Relaxed surfaces of NbAs (I41md)

Miller indices refer to the conventional cell with roughly a = 3.5 Å, c = 11.7 Å. A slab's termination, or an adsorbate's site, needn't be the most stable one. Unless it was free, the lattice is the bulk crystal's, which may come from another functional.

A (103) slab (12 As and 12 Nb atoms), relaxed in r2SCAN+rVV10 with the first 8 atoms held:
24
Lattice="3.4515 0 0 -1.7257 7.8185 0 0 0 29.0146" pbc="T T F"
Nb 0 5.434 12.563
Nb 1.726 0.954 13.209
As 1.726 3.571 13.219
As 1.726 6.908 13.866
Nb 0 3.149 15.149
As 1.726 1.285 15.805
Nb 0 6.487 15.796
As 1.726 4.623 16.452
As 0 0.163 7.647
Nb 1.726 2.047 8.016
Nb 1.726 5.568 8.198
As 0 3.811 8.545
Nb 0 7.739 9.845
Nb 1.726 3.213 10.599
As 1.726 5.875 10.663
As 0 1.344 11.266
Nb 0 0.852 17.73
Nb 0 4.22 18.399
As 0 6.811 18.417
As 1.726 2.355 18.948
Nb 1.726 6.37 20.362
Nb 0 1.878 20.792
As 0 4.478 21.044
As 1.726 0.167 21.621

A (001) slab (6 As and 6 Nb atoms), relaxed in r2SCAN+rVV10 with the first 4 atoms held:
12
Lattice="3.4515 0 0 0 3.4515 0 0 0 30.3887" pbc="T T F"
As 1.726 0 13.249
Nb 0 1.726 14.211
As 0 0 16.178
Nb 1.726 1.726 17.14
As 0 1.726 7.324
Nb 1.726 0 8.324
As 1.726 1.726 10.296
Nb 0 0 11.282
As 0 1.726 19.103
Nb 1.726 0 20.073
As 1.726 1.726 22.063
Nb 0 0 22.844

A (112) slab (14 As and 14 Nb atoms), relaxed in r2SCAN+rVV10 with the first 12 atoms held:
28
Lattice="4.8812 0 0 0 6.3467 0 0 0 28.6674" pbc="T T F"
As 0 2.633 11.896
As 3.661 5.806 11.896
Nb 1.22 0.348 12.266
Nb 2.441 3.521 12.266
As 2.441 1.694 14.149
As 1.22 4.868 14.149
Nb 0 2.582 14.519
Nb 3.661 5.756 14.519
As 0 0.756 16.402
As 3.661 3.929 16.402
Nb 2.441 1.644 16.772
Nb 1.22 4.817 16.772
As 3.583 1.308 7.289
As 0.077 4.481 7.289
Nb 1.18 2.208 7.865
Nb 2.481 5.382 7.865
As 1.241 0.38 9.654
As 2.42 3.554 9.654
Nb 3.674 1.286 9.969
Nb 4.868 4.46 9.969
As 1.192 2.989 18.6
As 2.469 6.163 18.6
Nb 0.012 0.701 19.1
Nb 3.649 3.875 19.1
As 3.67 2.035 21.15
Nb 1.262 2.928 21.069
As 4.872 5.208 21.15
Nb 2.399 6.101 21.069

A (105) slab (14 As and 14 Nb atoms), relaxed in r2SCAN+rVV10 with the first 12 atoms held:
28
Lattice="3.4515 0 0 -1.7257 10.4298 0 0 0 27.0712" pbc="T T F"
Nb 1.726 4.713 11.268
As 0 2.744 11.441
Nb 0 9.214 11.752
As 1.726 7.245 11.926
Nb 1.726 1.857 13.206
As 1.726 10.319 13.38
Nb 0 6.358 13.691
As 1.726 4.39 13.865
Nb 0 9.431 15.145
As 1.726 7.463 15.319
Nb 0 3.503 15.63
As 1.726 1.534 15.804
As 0 8.415 7.433
As 0 2.368 7.61
Nb 1.726 10.257 7.57
Nb 1.726 4.155 8.407
Nb 1.726 7.644 9.318
As 0 5.711 9.488
Nb 1.726 1.704 9.689
As 1.726 10.151 10.044
Nb 0 6.6 17.146
As 1.726 4.638 17.196
Nb 0 0.711 17.59
As 0 9.139 17.787
Nb 0 3.698 18.855
As 1.726 1.832 19.267
Nb 1.726 8.01 19.333
As 0 6.142 19.778

A (110) slab (12 As and 12 Nb atoms), relaxed in r2SCAN+rVV10:
24
Lattice="4.8812 0 0 -2.4406 5.8587 0 0 0 28.2032" pbc="T T F"
As 1.148 1.915 7.261
Nb 3.594 2.856 7.627
As 0.021 4.955 8.434
Nb 0.025 0.031 8.7
Nb 1.231 2.928 9.772
As 3.7 1.953 9.917
Nb -0.002 5.819 11.003
As 2.436 4.867 11.068
As 1.227 1.953 12.258
Nb -1.21 2.931 12.299
As 0.019 4.902 13.473
Nb -2.424 5.854 13.505
As 3.68 1.972 14.73
Nb 1.237 2.925 14.699
Nb 2.451 0.002 15.904
As 2.447 4.882 15.945
As 1.216 1.938 17.136
Nb 3.658 2.89 17.2
As 0.039 4.883 18.287
Nb -2.43 5.857 18.431
Nb 1.245 2.96 19.503
As 3.682 2.025 19.769
Nb -0.067 5.786 20.576
As 2.368 4.845 20.942

A (114) slab (14 As and 14 Nb atoms), relaxed in r2SCAN+rVV10 with the first 10 atoms held:
28
Lattice="4.8812 0 0 2.4406 7.6256 0 0 0 27.5837" pbc="T T F"
Nb 6.101 4.4 11.756
As 4.881 6.693 12.078
Nb 2.441 7.432 12.693
As 1.22 2.099 13.015
Nb 3.661 2.838 13.631
As 2.441 5.13 13.953
Nb 4.881 5.869 14.569
As 3.661 0.536 14.89
Nb 1.22 1.276 15.506
As 4.881 3.568 15.828
As 3.597 7.398 7.407
As 2.454 2.2 8.222
Nb 6.053 7.449 8.172
Nb 4.848 2.824 9.02
As 6.098 5.09 9.166
Nb 3.682 6.005 9.843
As 4.863 0.602 10.269
Nb 2.442 1.387 10.786
As 3.671 3.685 11.129
Nb 2.418 4.332 16.476
As 3.656 6.618 16.713
Nb 6.103 7.305 17.434
As 2.522 2.036 17.672
Nb 4.972 2.664 18.279
As 6.094 4.949 18.901
Nb 3.748 5.915 19.094
Nb 2.336 0.648 19.743
As 4.772 0.491 19.991
